Relaxed surfaces of Nb12N13 (I-4m2)

Miller indices refer to the conventional cell with roughly a = 2.9 Å, c = 62.9 Å. A slab's termination, or an adsorbate's site, needn't be the most stable one. Unless it was free, the lattice is the bulk crystal's, which may come from another functional.

A (001) slab (13 N and 12 Nb atoms), relaxed in r2SCAN:
25
Lattice="2.917 0 0 0 2.917 0 0 0 44.6306" pbc="T T F"
N 0 0 7.406
Nb 1.458 1.458 7.984
N 1.458 0 9.773
Nb 0 1.458 10.604
N 1.458 1.458 12.319
Nb 0 0 13.169
N 1.458 0 14.883
Nb 0 1.458 15.74
N 1.458 1.458 17.442
Nb 0 0 18.308
N 1.458 0 19.993
Nb 0 1.458 20.905
N 1.458 1.458 22.315
Nb 1.458 0 23.726
N 0 1.458 24.638
Nb 0 0 26.323
N 1.458 1.458 27.188
Nb 1.458 0 28.891
N 0 1.458 29.747
Nb 0 0 31.462
N 1.458 1.458 32.312
Nb 1.458 0 34.026
N 0 1.458 34.858
Nb 1.458 1.458 36.646
N 0 0 37.225

A (001) slab with CO added as an adsorbate (1 C, 65 N, 60 Nb and 1 O atoms), relaxed in r2SCAN with the first 65 atoms held:
127
Lattice="2.917 5.8339 0 -5.8339 2.917 0 0 0 44.6306" pbc="T T F"
N 0 0 6.156
N -2.917 2.917 6.156
N 0 2.917 6.156
N -2.917 5.834 6.156
N 0 5.834 6.156
Nb -1.458 1.458 6.734
Nb -4.375 4.375 6.734
Nb -1.458 4.375 6.734
Nb 1.458 4.375 6.734
Nb -1.458 7.292 6.734
N -4.375 2.917 8.523
N -1.458 2.917 8.523
N 1.458 2.917 8.523
N -1.458 5.834 8.523
N 1.458 5.834 8.523
Nb -2.917 1.458 9.354
Nb 0 1.458 9.354
Nb -2.917 4.375 9.354
Nb 0 4.375 9.354
Nb -2.917 7.292 9.354
N -1.458 1.458 11.069
N -4.375 4.375 11.069
N -1.458 4.375 11.069
N 1.458 4.375 11.069
N -1.458 7.292 11.069
Nb 0 0 11.919
Nb -2.917 2.917 11.919
Nb 0 2.917 11.919
Nb -2.917 5.834 11.919
Nb 0 5.834 11.919
N -4.375 2.917 13.633
N -1.458 2.917 13.633
N 1.458 2.917 13.633
N -1.458 5.834 13.633
N 1.458 5.834 13.633
Nb -2.917 1.458 14.49
Nb 0 1.458 14.49
Nb -2.917 4.375 14.49
Nb 0 4.375 14.49
Nb -2.917 7.292 14.49
N -1.458 1.458 16.192
N -4.375 4.375 16.192
N -1.458 4.375 16.192
N 1.458 4.375 16.192
N -1.458 7.292 16.192
Nb 0 0 17.058
Nb -2.917 2.917 17.058
Nb 0 2.917 17.058
Nb -2.917 5.834 17.058
Nb 0 5.834 17.058
N -4.375 2.917 18.743
N -1.458 2.917 18.743
N 1.458 2.917 18.743
N -1.458 5.834 18.743
N 1.458 5.834 18.743
Nb -2.917 1.458 19.655
Nb 0 1.458 19.655
Nb -2.917 4.375 19.655
Nb 0 4.375 19.655
Nb -2.917 7.292 19.655
N -1.458 1.458 21.065
N -4.375 4.375 21.065
N -1.458 4.375 21.065
N 1.458 4.375 21.065
N -1.458 7.292 21.065
Nb -4.376 2.917 22.475
Nb -1.459 2.917 22.475
Nb 1.458 2.917 22.475
Nb -1.459 5.834 22.475
Nb 1.458 5.834 22.475
N -2.917 1.459 23.387
N 0 1.459 23.387
N -2.917 4.376 23.387
N 0 4.376 23.387
N -2.917 7.293 23.387
Nb 0 0.002 25.071
Nb -2.917 2.918 25.071
Nb 0 2.918 25.071
Nb -2.917 5.835 25.071
Nb 0 5.835 25.071
N -1.459 1.46 25.936
N -4.376 4.377 25.936
N -1.459 4.377 25.936
N 1.458 4.377 25.936
N -1.459 7.294 25.936
Nb -4.376 2.92 27.635
Nb -1.459 2.919 27.635
Nb 1.458 2.92 27.635
Nb -1.459 5.836 27.634
Nb 1.458 5.836 27.635
N -2.917 1.462 28.491
N 0 1.461 28.492
N -2.917 4.378 28.491
N -0.001 4.378 28.491
N -2.917 7.296 28.491
Nb 0 0.003 30.199
Nb -2.917 2.92 30.2
Nb -0.001 2.92 30.199
Nb -2.916 5.837 30.196
Nb -0.001 5.837 30.196
N -1.461 4.38 31.049
N 1.458 4.379 31.049
N -1.457 7.295 31.049
N -1.461 1.461 31.051
N -4.374 4.38 31.051
Nb -4.372 5.836 32.746
Nb -1.459 5.837 32.748
Nb 1.455 5.839 32.746
Nb -4.374 2.92 32.757
Nb -1.461 2.921 32.757
N -2.915 1.473 33.627
N 0 1.462 33.579
N -2.92 4.367 33.627
N -0.001 4.38 33.583
N -2.916 7.295 33.583
Nb -1.411 1.397 35.326
Nb -4.425 4.443 35.326
Nb -1.394 4.422 35.324
Nb -1.526 7.252 35.324
Nb 1.457 4.379 35.355
N -0.001 0.004 35.955
N -0.001 2.918 35.956
N -2.914 5.83 35.96
N -0.006 5.844 35.96
N -2.919 2.92 36.304
C -2.92 2.925 37.547
O -2.92 2.929 38.703

A (001) slab with CO added as an adsorbate (1 C, 65 N, 60 Nb and 1 O atoms), relaxed in r2SCAN with the first 65 atoms held:
127
Lattice="2.917 5.8339 0 -5.8339 2.917 0 0 0 44.6306" pbc="T T F"
N 0 0 6.156
N -2.917 2.917 6.156
N 0 2.917 6.156
N -2.917 5.834 6.156
N 0 5.834 6.156
Nb -1.458 1.458 6.734
Nb -4.375 4.375 6.734
Nb -1.458 4.375 6.734
Nb 1.458 4.375 6.734
Nb -1.458 7.292 6.734
N -4.375 2.917 8.523
N -1.458 2.917 8.523
N 1.458 2.917 8.523
N -1.458 5.834 8.523
N 1.458 5.834 8.523
Nb -2.917 1.458 9.354
Nb 0 1.458 9.354
Nb -2.917 4.375 9.354
Nb 0 4.375 9.354
Nb -2.917 7.292 9.354
N -1.458 1.458 11.069
N -4.375 4.375 11.069
N -1.458 4.375 11.069
N 1.458 4.375 11.069
N -1.458 7.292 11.069
Nb 0 0 11.919
Nb -2.917 2.917 11.919
Nb 0 2.917 11.919
Nb -2.917 5.834 11.919
Nb 0 5.834 11.919
N -4.375 2.917 13.633
N -1.458 2.917 13.633
N 1.458 2.917 13.633
N -1.458 5.834 13.633
N 1.458 5.834 13.633
Nb -2.917 1.458 14.49
Nb 0 1.458 14.49
Nb -2.917 4.375 14.49
Nb 0 4.375 14.49
Nb -2.917 7.292 14.49
N -1.458 1.458 16.192
N -4.375 4.375 16.192
N -1.458 4.375 16.192
N 1.458 4.375 16.192
N -1.458 7.292 16.192
Nb 0 0 17.058
Nb -2.917 2.917 17.058
Nb 0 2.917 17.058
Nb -2.917 5.834 17.058
Nb 0 5.834 17.058
N -4.375 2.917 18.743
N -1.458 2.917 18.743
N 1.458 2.917 18.743
N -1.458 5.834 18.743
N 1.458 5.834 18.743
Nb -2.917 1.458 19.655
Nb 0 1.458 19.655
Nb -2.917 4.375 19.655
Nb 0 4.375 19.655
Nb -2.917 7.292 19.655
N -1.458 1.458 21.065
N -4.375 4.375 21.065
N -1.458 4.375 21.065
N 1.458 4.375 21.065
N -1.458 7.292 21.065
Nb -4.375 2.917 22.476
Nb -1.458 2.917 22.476
Nb 1.458 2.917 22.476
Nb -1.458 5.834 22.476
Nb 1.458 5.834 22.476
N -2.917 1.458 23.388
N 0 1.458 23.388
N -2.917 4.375 23.388
N 0 4.375 23.388
N -2.917 7.292 23.388
Nb 0 0 25.073
Nb -2.917 2.917 25.073
Nb 0 2.917 25.073
Nb -2.917 5.834 25.073
Nb 0 5.834 25.073
N -1.459 1.458 25.938
N -4.375 4.375 25.938
N -1.458 4.376 25.938
N 1.459 4.375 25.938
N -1.459 7.292 25.938
Nb -4.375 2.917 27.641
Nb -1.458 2.917 27.641
Nb 1.458 2.917 27.641
Nb -1.459 5.834 27.64
Nb 1.459 5.834 27.64
N -2.917 1.459 28.497
N 0 1.459 28.497
N -2.917 4.375 28.497
N 0 4.375 28.497
N -2.917 7.292 28.497
Nb 0 0 30.211
Nb -2.917 2.917 30.211
Nb 0 2.917 30.211
Nb -2.917 5.834 30.211
Nb 0 5.834 30.21
N -1.459 1.458 31.059
N -4.375 4.375 31.064
N -1.458 4.376 31.059
N 1.459 4.374 31.061
N -1.459 7.294 31.061
Nb -4.375 2.92 32.78
Nb -1.458 2.917 32.773
Nb -4.376 5.831 32.78
Nb -1.461 5.833 32.771
Nb 1.461 5.835 32.771
N -2.92 1.461 33.604
N -0.002 1.457 33.614
N -2.915 4.377 33.614
N 0.003 4.373 33.604
N -2.917 7.292 33.605
Nb -1.463 1.455 35.386
Nb -1.454 4.379 35.386
Nb 1.456 4.372 35.385
Nb -1.456 7.296 35.385
Nb -4.375 4.375 35.477
N -2.893 2.895 35.98
N -0.024 2.938 35.98
N 0 5.834 35.967
N 2.892 5.814 35.982
N -2.892 5.853 35.982
C -4.375 4.375 37.796
O -4.375 4.375 38.924
